Relaxed structures from a DFT study of an adlayer of CH on Ru(10-15)

They can include metastable forms and reference structures, such as a clean host or a free molecule. Learned potentials proposed many of the starting structures, and made any amorphous part.

A slab (C20H20Ru80), relaxed in rev-vdW-DF2 with the first 40 atoms held:
120
Lattice="12.5651 0 0 -1.1695 10.7792 0 0 0 25" pbc="T T F"
Ru 6.883 0.747 6
Ru 6.591 3.442 6
Ru 6.299 6.136 6
Ru 6.006 8.831 6
Ru 0.308 0.034 6.134
Ru 0.016 2.728 6.134
Ru -0.276 5.423 6.134
Ru -0.569 8.118 6.134
Ru 4.544 1.856 6.803
Ru 4.252 4.551 6.803
Ru 3.96 7.246 6.803
Ru 3.667 9.941 6.803
Ru 10.535 1.143 6.937
Ru 10.242 3.838 6.937
Ru 9.95 6.533 6.937
Ru 9.657 9.227 6.937
Ru 2.498 0.271 7.607
Ru 2.205 2.966 7.607
Ru 1.913 5.661 7.607
Ru 1.621 8.355 7.607
Ru 8.196 2.252 7.741
Ru 7.903 4.947 7.741
Ru 7.611 7.642 7.741
Ru 7.318 10.337 7.741
Ru 0.159 1.381 8.411
Ru -0.134 4.075 8.411
Ru -0.426 6.77 8.411
Ru -0.718 9.465 8.411
Ru 6.149 0.667 8.544
Ru 5.857 3.362 8.544
Ru 5.564 6.057 8.544
Ru 5.272 8.752 8.544
Ru 10.385 2.49 9.214
Ru 10.092 5.185 9.214
Ru 9.8 7.88 9.214
Ru 9.508 10.574 9.214
Ru 3.81 1.777 9.348
Ru 3.518 4.471 9.348
Ru 3.225 7.166 9.348
Ru 2.933 9.861 9.348
Ru 8.36 0.907 9.994
Ru 8.068 3.602 9.994
Ru 7.776 6.297 9.994
Ru 7.483 8.992 9.994
Ru 1.761 0.19 10.089
Ru 1.468 2.885 10.089
Ru 1.176 5.58 10.089
Ru 0.884 8.275 10.089
Ru 5.997 2.014 10.766
Ru 5.705 4.709 10.766
Ru 5.412 7.404 10.766
Ru 5.12 10.098 10.766
Ru 11.952 1.296 10.906
Ru 11.659 3.99 10.906
Ru 11.367 6.685 10.906
Ru 11.075 9.38 10.906
Ru 3.983 0.433 11.643
Ru 3.691 3.127 11.643
Ru 3.398 5.822 11.643
Ru 3.106 8.517 11.643
Ru 9.773 2.422 12.101
Ru 9.481 5.117 12.1
Ru 9.188 7.812 12.101
Ru 8.896 10.507 12.1
Ru 1.719 1.549 12.339
Ru 1.426 4.244 12.339
Ru 1.134 6.939 12.339
Ru 0.842 9.634 12.339
Ru 7.586 0.824 12.723
Ru 7.293 3.518 12.723
Ru 7.001 6.213 12.723
Ru 6.708 8.908 12.723
C 3.454 1.739 13.204
C 3.161 4.434 13.204
C 2.869 7.129 13.204
C 2.577 9.823 13.204
Ru 12.1 2.676 13.303
Ru 11.807 5.371 13.303
Ru 11.515 8.066 13.303
Ru 11.223 10.761 13.303
C 10.659 1.156 13.489
Ru 5.421 1.952 13.483
C 10.367 3.851 13.489
Ru 5.128 4.647 13.482
C 10.074 6.545 13.489
Ru 4.836 7.341 13.483
C 9.782 9.24 13.489
Ru 4.543 10.036 13.482
C 8.506 2.286 13.667
C 8.214 4.981 13.666
C 7.921 7.676 13.667
C 7.629 10.371 13.666
C 0.874 1.458 14.179
C 0.581 4.152 14.179
C 0.289 6.848 14.179
C -0.003 9.542 14.179
H 3.478 1.742 14.338
H 3.186 4.437 14.338
H 2.893 7.131 14.338
H 2.601 9.826 14.338
C 6.566 0.712 14.516
H 10.266 1.114 14.513
C 6.273 3.409 14.516
H 9.975 3.808 14.513
C 5.981 6.102 14.516
H 9.682 6.504 14.513
C 5.688 8.798 14.516
H 9.39 9.198 14.513
H 8.741 2.312 14.738
H 8.449 5.006 14.737
H 8.156 7.702 14.738
H 7.864 10.395 14.737
H 1.41 1.516 15.137
H 1.118 4.211 15.137
H 0.825 6.906 15.137
H 0.533 9.6 15.137
H 7.03 0.761 15.513
H 6.736 3.461 15.513
H 6.445 6.15 15.513
H 6.152 8.85 15.512

A slab (C20H20Ru80), relaxed in rev-vdW-DF2 with the first 40 atoms held:
120
Lattice="12.5651 0 0 -1.1695 10.7792 0 0 0 25" pbc="T T F"
Ru 6.883 0.747 6
Ru 6.591 3.442 6
Ru 6.299 6.136 6
Ru 6.006 8.831 6
Ru 0.308 0.034 6.134
Ru 0.016 2.728 6.134
Ru -0.276 5.423 6.134
Ru -0.569 8.118 6.134
Ru 4.544 1.856 6.803
Ru 4.252 4.551 6.803
Ru 3.96 7.246 6.803
Ru 3.667 9.941 6.803
Ru 10.535 1.143 6.937
Ru 10.242 3.838 6.937
Ru 9.95 6.533 6.937
Ru 9.657 9.227 6.937
Ru 2.498 0.271 7.607
Ru 2.205 2.966 7.607
Ru 1.913 5.661 7.607
Ru 1.621 8.355 7.607
Ru 8.196 2.252 7.741
Ru 7.903 4.947 7.741
Ru 7.611 7.642 7.741
Ru 7.318 10.337 7.741
Ru 0.159 1.381 8.411
Ru -0.134 4.075 8.411
Ru -0.426 6.77 8.411
Ru -0.718 9.465 8.411
Ru 6.149 0.667 8.544
Ru 5.857 3.362 8.544
Ru 5.564 6.057 8.544
Ru 5.272 8.752 8.544
Ru 10.385 2.49 9.214
Ru 10.092 5.185 9.214
Ru 9.8 7.88 9.214
Ru 9.508 10.574 9.214
Ru 3.81 1.777 9.348
Ru 3.518 4.471 9.348
Ru 3.225 7.166 9.348
Ru 2.933 9.861 9.348
Ru 8.351 0.904 9.979
Ru 8.053 3.599 9.979
Ru 7.765 6.296 9.979
Ru 7.478 8.991 9.985
Ru 1.796 0.206 10.106
Ru 1.5 2.895 10.126
Ru 1.207 5.577 10.109
Ru 0.916 8.275 10.093
Ru 5.959 1.993 10.762
Ru 5.663 4.722 10.762
Ru 5.393 7.43 10.753
Ru 5.107 10.069 10.752
Ru 11.986 1.302 10.902
Ru 11.673 3.994 10.916
Ru 11.375 6.68 10.886
Ru 11.098 9.382 10.872
Ru 4.058 0.429 11.827
Ru 3.733 3.132 11.806
Ru 3.464 5.841 11.822
Ru 3.206 8.529 11.85
Ru 9.171 7.81 11.857
Ru 8.879 10.51 11.857
Ru 9.689 2.404 12.066
Ru 9.396 5.122 12.068
Ru 1.124 6.948 12.346
Ru 0.839 9.631 12.339
Ru 1.725 1.54 12.38
Ru 1.427 4.249 12.382
Ru 7.612 0.804 12.474
Ru 7.308 3.522 12.467
Ru 7.022 6.24 12.474
Ru 6.777 8.918 12.514
Ru 11.403 8.062 13.237
Ru 11.106 10.726 13.234
C 3.577 1.745 13.318
Ru 11.995 2.644 13.27
C 3.279 4.457 13.316
Ru 11.706 5.385 13.275
C 2.842 7.132 13.263
C 9.52 9.211 13.325
C 2.551 9.814 13.267
C 10.498 1.056 13.405
C 9.9 6.612 13.409
C 10.267 3.843 13.462
C 8.239 2.242 13.647
C 7.943 4.97 13.647
Ru 5.527 1.961 13.774
Ru 5.232 4.664 13.773
Ru 4.99 7.362 13.997
C 6.963 7.564 13.986
Ru 4.698 10.054 13.999
C 6.669 10.278 13.987
C 0.747 1.418 14.149
C 0.191 6.859 14.143
C -0.119 9.528 14.134
C 0.459 4.134 14.151
H 3.159 1.708 14.339
H 2.868 4.41 14.339
H 9.052 9.159 14.318
H 10.045 0.919 14.396
H 9.422 6.65 14.397
H 2.878 7.115 14.376
H 2.579 9.837 14.38
H 9.854 3.797 14.478
H 8.524 2.281 14.709
H 8.229 4.993 14.71
H 7.6 7.618 14.885
H 7.304 10.364 14.885
H 1.242 1.452 15.132
C 5.548 3.332 15.114
H 0.96 4.185 15.131
H 0.687 6.933 15.121
H 0.376 9.585 15.114
C 5.781 0.738 15.239
C 5.219 5.914 15.237
C 4.894 8.712 15.368
H 5.683 3.347 16.21
H 5.955 0.88 16.32
H 5.42 5.811 16.317
H 5.113 8.735 16.45

A slab (C20H20Ru80), relaxed in rev-vdW-DF2 with the first 40 atoms held:
120
Lattice="12.5651 0 0 -1.1695 10.7792 0 0 0 25" pbc="T T F"
Ru 6.883 0.747 6
Ru 6.591 3.442 6
Ru 6.299 6.136 6
Ru 6.006 8.831 6
Ru 0.308 0.034 6.134
Ru 0.016 2.728 6.134
Ru -0.276 5.423 6.134
Ru -0.569 8.118 6.134
Ru 4.544 1.856 6.803
Ru 4.252 4.551 6.803
Ru 3.96 7.246 6.803
Ru 3.667 9.941 6.803
Ru 10.535 1.143 6.937
Ru 10.242 3.838 6.937
Ru 9.95 6.533 6.937
Ru 9.657 9.227 6.937
Ru 2.498 0.271 7.607
Ru 2.205 2.966 7.607
Ru 1.913 5.661 7.607
Ru 1.621 8.355 7.607
Ru 8.196 2.252 7.741
Ru 7.903 4.947 7.741
Ru 7.611 7.642 7.741
Ru 7.318 10.337 7.741
Ru 0.159 1.381 8.411
Ru -0.134 4.075 8.411
Ru -0.426 6.77 8.411
Ru -0.718 9.465 8.411
Ru 6.149 0.667 8.544
Ru 5.857 3.362 8.544
Ru 5.564 6.057 8.544
Ru 5.272 8.752 8.544
Ru 10.385 2.49 9.214
Ru 10.092 5.185 9.214
Ru 9.8 7.88 9.214
Ru 9.508 10.574 9.214
Ru 3.81 1.777 9.348
Ru 3.518 4.471 9.348
Ru 3.225 7.166 9.348
Ru 2.933 9.861 9.348
Ru 8.329 0.903 9.979
Ru 8.037 3.598 9.979
Ru 7.745 6.293 9.979
Ru 7.452 8.988 9.979
Ru 1.803 0.196 10.114
Ru 1.511 2.891 10.114
Ru 1.219 5.586 10.114
Ru 0.926 8.281 10.114
Ru 5.989 2.013 10.783
Ru 5.696 4.707 10.783
Ru 5.404 7.402 10.783
Ru 5.111 10.097 10.783
Ru 11.964 1.297 10.874
Ru 11.671 3.992 10.874
Ru 11.379 6.687 10.874
Ru 11.086 9.382 10.874
Ru 9.696 2.416 11.796
Ru 9.403 5.11 11.796
Ru 9.111 7.805 11.796
Ru 8.819 10.5 11.796
Ru 4.047 0.439 11.876
Ru 3.754 3.134 11.876
Ru 3.462 5.829 11.876
Ru 3.17 8.524 11.876
Ru 1.681 1.545 12.377
Ru 1.389 4.24 12.377
Ru 1.096 6.935 12.377
Ru 0.804 9.63 12.377
Ru 7.624 0.828 12.557
Ru 7.331 3.523 12.557
Ru 7.039 6.218 12.557
Ru 6.747 8.912 12.557
Ru 11.89 2.651 13.222
Ru 11.598 5.346 13.222
Ru 11.305 8.041 13.222
Ru 11.013 10.736 13.222
C 10.317 1.119 13.284
C 3.413 1.734 13.299
C 10.024 3.814 13.284
C 3.121 4.429 13.299
C 9.732 6.509 13.285
C 2.829 7.124 13.299
C 9.44 9.204 13.284
C 2.536 9.819 13.299
C 7.479 2.175 14.045
C 7.187 4.87 14.045
C 6.895 7.565 14.045
C 6.602 10.26 14.045
C 0.663 1.433 14.12
Ru 5.508 1.964 14.1
C 0.37 4.128 14.12
Ru 5.215 4.659 14.1
C 0.078 6.823 14.12
Ru 4.923 7.353 14.1
C -0.215 9.518 14.12
Ru 4.63 10.048 14.1
H 9.865 1.07 14.286
H 9.572 3.764 14.286
H 9.28 6.46 14.286
H 8.988 9.154 14.286
H 3.398 1.733 14.415
H 3.106 4.427 14.415
H 2.813 7.122 14.415
H 2.521 9.817 14.415
H 8.129 2.246 14.935
H 7.836 4.941 14.935
H 7.544 7.635 14.935
H 7.252 10.33 14.935
H 1.118 1.483 15.12
H 0.826 4.177 15.12
H 0.534 6.872 15.12
H 0.241 9.567 15.12
C 5.695 0.62 15.449
C 5.403 3.315 15.449
C 5.11 6.01 15.449
C 4.818 8.705 15.449
H 5.854 0.638 16.542
H 5.562 3.333 16.542
H 5.269 6.027 16.542
H 4.977 8.722 16.542

A slab (C20H20Ru80), relaxed in rev-vdW-DF2 with the first 40 atoms held:
120
Lattice="12.5651 0 0 -1.1695 10.7792 0 0 0 25" pbc="T T F"
Ru 6.883 0.747 6
Ru 6.591 3.442 6
Ru 6.299 6.136 6
Ru 6.006 8.831 6
Ru 0.308 0.034 6.134
Ru 0.016 2.728 6.134
Ru -0.276 5.423 6.134
Ru -0.569 8.118 6.134
Ru 4.544 1.856 6.803
Ru 4.252 4.551 6.803
Ru 3.96 7.246 6.803
Ru 3.667 9.941 6.803
Ru 10.535 1.143 6.937
Ru 10.242 3.838 6.937
Ru 9.95 6.533 6.937
Ru 9.657 9.227 6.937
Ru 2.498 0.271 7.607
Ru 2.205 2.966 7.607
Ru 1.913 5.661 7.607
Ru 1.621 8.355 7.607
Ru 8.196 2.252 7.741
Ru 7.903 4.947 7.741
Ru 7.611 7.642 7.741
Ru 7.318 10.337 7.741
Ru 0.159 1.381 8.411
Ru -0.134 4.075 8.411
Ru -0.426 6.77 8.411
Ru -0.718 9.465 8.411
Ru 6.149 0.667 8.544
Ru 5.857 3.362 8.544
Ru 5.564 6.057 8.544
Ru 5.272 8.752 8.544
Ru 10.385 2.49 9.214
Ru 10.092 5.185 9.214
Ru 9.8 7.88 9.214
Ru 9.508 10.574 9.214
Ru 3.81 1.777 9.348
Ru 3.518 4.471 9.348
Ru 3.225 7.166 9.348
Ru 2.933 9.861 9.348
Ru 8.352 0.906 9.979
Ru 8.062 3.6 9.98
Ru 7.78 6.3 9.977
Ru 7.49 8.988 9.979
Ru 1.793 0.195 10.113
Ru 1.488 2.894 10.115
Ru 1.207 5.571 10.098
Ru 0.908 8.289 10.097
Ru 5.38 7.401 10.74
Ru 5.952 2.009 10.751
Ru 5.673 4.724 10.755
Ru 5.093 10.079 10.754
Ru 11.964 1.298 10.917
Ru 11.679 3.994 10.922
Ru 11.376 6.68 10.887
Ru 11.116 9.387 10.904
Ru 4.037 0.435 11.786
Ru 3.74 3.138 11.784
Ru 3.476 5.846 11.81
Ru 3.189 8.51 11.813
Ru 9.21 7.818 11.909
Ru 9.743 2.422 12.098
Ru 9.427 5.125 12.079
Ru 8.844 10.488 12.078
Ru 1.132 6.939 12.325
Ru 1.731 1.546 12.365
Ru 1.44 4.254 12.372
Ru 0.863 9.633 12.365
Ru 7.627 0.826 12.46
Ru 7.333 3.525 12.46
Ru 7.052 6.238 12.458
Ru 6.763 8.896 12.458
C 2.836 7.124 13.246
C 3.556 1.752 13.29
Ru 12.049 2.668 13.289
C 3.285 4.457 13.3
Ru 11.737 5.384 13.283
Ru 11.456 8.051 13.25
C 2.708 9.829 13.302
Ru 11.153 10.737 13.278
C 9.934 6.6 13.434
C 9.658 9.159 13.429
C 10.588 1.135 13.491
C 10.295 3.859 13.488
C 8.28 2.263 13.636
C 7.974 4.976 13.636
C 7.395 10.325 13.636
Ru 5.545 1.966 13.675
Ru 5.248 4.664 13.739
Ru 4.666 10.046 13.742
Ru 5.03 7.363 13.904
C 7.001 7.577 13.951
C 0.806 1.433 14.163
C 0.505 4.156 14.165
C 0.233 6.848 14.152
C -0.085 9.525 14.158
H 3.245 1.723 14.348
H 2.915 4.41 14.338
H 2.325 9.797 14.337
H 9.457 6.633 14.422
H 2.902 7.13 14.355
H 9.207 9.026 14.422
H 10.17 1.09 14.504
H 9.88 3.812 14.504
H 8.527 2.29 14.707
H 8.235 4.997 14.705
H 7.655 10.36 14.704
H 7.62 7.645 14.86
C 5.897 0.668 15.051
H 1.323 1.476 15.135
C 5.611 3.311 15.05
H 1.018 4.222 15.138
H 0.75 6.913 15.119
H 0.424 9.573 15.132
C 5.263 5.937 15.184
C 4.952 8.805 15.186
H 6.085 0.718 16.139
H 5.806 3.303 16.137
H 5.498 5.855 16.259
H 5.164 8.935 16.261
